Relaxed crystal structures

Na2Nb2Si3O12 (C2/c), relaxed in r2SCAN:
{"group": "C2/c", "cell": {"a": 15.454, "b": 8.871, "c": 8.93, "beta": 124.43}, "sites": [["Na", "4c", 0.25, 0.25, 0], ["Na", "4e", 0, 0.6104, 0.25], ["Nb", "8f", 0.1064, 0.2465, 0.5689], ["Si", "4e", 0, 0.9585, 0.25], ["Si", "8f", 0.1414, 0.3897, 0.2391], ["O", "8f", 0.0399, 0.3273, 0.0496], ["O", "8f", 0.061, 0.0669, 0.4275], ["O", "8f", 0.085, 0.1498, 0.7513], ["O", "8f", 0.1258, 0.3534, 0.4019], ["O", "8f", 0.1479, 0.428, 0.736], ["O", "8f", 0.2461, 0.3135, 0.2731]]}

NaMnSi2O6 (C2/c), relaxed in r2SCAN:
{"group": "C2/c", "cell": {"a": 9.515, "b": 8.605, "c": 5.366, "beta": 105.02}, "sites": [["Na", "4e", 0, 0.2976, 0.25], ["Mn", "4e", 0, 0.9063, 0.25], ["Si", "8f", 0.2944, 0.0885, 0.2475], ["O", "8f", 0.1182, 0.0764, 0.164], ["O", "8f", 0.3614, 0.26, 0.3037], ["O", "8f", 0.3566, 0.0079, 0.0199]]}

CmSiO4 (I41/amd), relaxed in r2SCAN:
{"group": "I4_1/amd", "origin": 2, "cell": {"a": 6.997, "c": 6.27}, "sites": [["Cm", "4a", 0, 0.75, 0.125], ["Si", "4b", 0, 0.25, 0.375], ["O", "16h", 0, 0.0718, 0.2082]]}

La9Si6O26 (P3), relaxed in r2SCAN:
{"group": "P3", "cell": {"a": 9.73, "c": 7.204}, "sites": [["La", "1b", "1/3", "2/3", 0], ["La", "1b", "1/3", "2/3", 0.5018], ["La", "1c", "2/3", "1/3", 0.013], ["La", "3d", 0.2444, 0.9903, 0.2556], ["La", "3d", 0.7643, 0.02, 0.7531], ["Si", "3d", 0.3968, 0.3698, 0.2561], ["Si", "3d", 0.6014, 0.6329, 0.7611], ["O", "3d", 0.3207, 0.4877, 0.2557], ["O", "3d", 0.686, 0.5297, 0.7842], ["O", "3d", 0.5876, 0.4764, 0.2566], ["O", "3d", 0.4071, 0.5314, 0.7416], ["O", "3d", 0.3514, 0.2591, 0.0699], ["O", "3d", 0.3033, 0.2396, 0.42], ["O", "3d", 0.6666, 0.7517, 0.5816], ["O", "3d", 0.6338, 0.7475, 0.9431], ["O", "1a", 0, 0, 0.1837], ["O", "1a", 0, 0, 0.7845]]}

Na5Y4Si4O17 (I-4), relaxed in r2SCAN:
{"group": "I-4", "cell": {"a": 11.54, "c": 5.435}, "sites": [["Na", "8g", 0.4107, 0.895, 0.5128], ["Na", "2b", 0, 0, 0.5], ["Y", "8g", 0.1151, 0.1816, 0.0245], ["Si", "8g", 0.2472, 0.104, 0.4879], ["O", "8g", 0.2093, 1.0336, 0.2404], ["O", "8g", 0.1837, 0.0484, 0.7279], ["O", "8g", 0.204, 0.2364, 0.431], ["O", "8g", 0.3872, 0.1088, 0.5217], ["O", "2a", 0, 0, 0]]}

CaSnSiO5 (C2/c), relaxed in r2SCAN:
{"group": "C2/c", "cell": {"a": 6.696, "b": 8.903, "c": 7.172, "beta": 113.48}, "sites": [["Ca", "4e", 0, 0.1631, 0.25], ["Sn", "4b", 0, 0.5, 0], ["Si", "4e", 0, 0.8188, 0.25], ["O", "4e", 0, 0.4124, 0.25], ["O", "8f", 0.1752, 0.0667, 0.9124], ["O", "8f", 0.3908, 0.2131, 0.372]]}

NaBiSiO5 (P-1), relaxed in r2SCAN:
{"group": "P-1", "cell": {"a": 5.616, "b": 5.598, "c": 7.421, "alpha": 105.47, "beta": 104.82, "gamma": 104.68}, "sites": [["Na", "2i", 0.8419, 0.154, 0.2743], ["Bi", "1e", 0.5, 0.5, 0], ["Bi", "1h", 0.5, 0.5, 0.5], ["Si", "2i", 0.1828, 0.8141, 0.2538], ["O", "2i", 0.5857, 0.3952, 0.2457], ["O", "2i", 0.1072, 0.2467, 0.9037], ["O", "2i", 0.7497, 0.8938, 0.5818], ["O", "2i", 0.1747, 0.5979, 0.3672], ["O", "2i", 0.4016, 0.8197, 0.1438]]}

RbBiSiO5 (Pna21), relaxed in r2SCAN:
{"group": "Pna2_1", "cell": {"a": 13.586, "b": 6.744, "c": 11.05}, "sites": [["Rb", "4a", 0.3862, 0.7783, 0.677], ["Rb", "4a", 0.1057, 0.6956, 0.9271], ["Bi", "4a", 0.3809, 0.4977, -0.0167], ["Bi", "4a", 0.2466, 0.2542, 0.7343], ["Si", "4a", 0.4995, 0.3287, 0.7341], ["Si", "4a", 0.1793, 0.5019, 0.4823], ["O", "4a", 0.4877, 0.4855, 0.8467], ["O", "4a", 0.5098, 0.4669, 0.612], ["O", "4a", 0.4013, 0.1936, 0.7163], ["O", "4a", 0.5944, 0.185, 0.7536], ["O", "4a", 0.2274, 0.9889, 0.3498], ["O", "4a", 0.2318, 0.0266, 0.6087], ["O", "4a", 0.1094, 0.3107, 0.4535], ["O", "4a", 0.1068, 0.6899, 0.5086], ["O", "4a", 0.2554, 0.5397, 0.3694], ["O", "4a", 0.256, 0.4599, 0.5936]]}

Rb2Bi2Si3O12 (P213), relaxed in r2SCAN:
{"group": "P2_13", "cell": {"a": 10.31}, "sites": [["Rb", "4a", 0.0673, 0.0673, 0.0673], ["Rb", "4a", 0.2879, 0.2879, 0.2879], ["Bi", "4a", 0.5868, 0.5868, 0.5868], ["Bi", "4a", 0.8535, 0.8535, 0.8535], ["Si", "12b", 0.6261, 0.4593, 0.2736], ["O", "12b", 0.6532, 0.4908, 0.425], ["O", "12b", 0.7639, 0.4865, 0.2007], ["O", "12b", 0.5747, 0.3102, 0.2581], ["O", "12b", 0.5257, 0.5548, 0.1991]]}

SrPbSiO5 (C2/c), relaxed in r2SCAN:
{"group": "C2/c", "cell": {"a": 6.916, "b": 9.406, "c": 7.324, "beta": 112.78}, "sites": [["Sr", "4e", 0, 0.1546, 0.25], ["Pb", "4b", 0, 0.5, 0], ["Si", "4e", 0, 0.8143, 0.25], ["O", "4e", 0, 0.4082, 0.25], ["O", "8f", 0.1681, 0.0782, 0.9122], ["O", "8f", 0.3905, 0.2146, 0.3683]]}

NaBiSiO5 (Pna21), relaxed in r2SCAN:
{"group": "Pna2_1", "cell": {"a": 13.204, "b": 6.526, "c": 10.947}, "sites": [["Na", "4a", 0.3401, 0.7948, 0.66], ["Na", "4a", 0.1062, 0.7692, 0.8505], ["Bi", "4a", 0.3824, 0.52, 0.9253], ["Bi", "4a", 0.2256, 0.273, 0.6949], ["Si", "4a", 0.4786, 0.3264, 0.6652], ["Si", "4a", 0.1839, 0.5266, 0.4332], ["O", "4a", 0.4707, 0.5205, 0.7612], ["O", "4a", 0.4857, 0.4219, 0.5261], ["O", "4a", 0.378, 0.1836, 0.671], ["O", "4a", 0.5713, 0.1711, 0.6983], ["O", "4a", 0.2493, 1.0154, 0.3151], ["O", "4a", 0.205, 0.0197, 0.5817], ["O", "4a", 0.1169, 0.3326, 0.3875], ["O", "4a", 0.1013, 0.7096, 0.4417], ["O", "4a", 0.2774, 0.5595, 0.3368], ["O", "4a", 0.2453, 0.4953, 0.5607]]}

NaBiSiO5 (Pnma), relaxed in r2SCAN:
{"group": "Pnma", "cell": {"a": 7.699, "b": 6.703, "c": 8.148}, "sites": [["Na", "4b", 0, 0, 0.5], ["Bi", "4c", 0.1477, 0.25, 0.2192], ["Si", "4c", 0.8752, 0.25, 0.8904], ["O", "4c", 0.7148, 0.25, 1.0216], ["O", "4c", 0.0646, 0.25, 0.98], ["O", "8d", 0.862, 0.0609, 0.7631], ["O", "4c", 0.4045, 0.25, 0.1575]]}
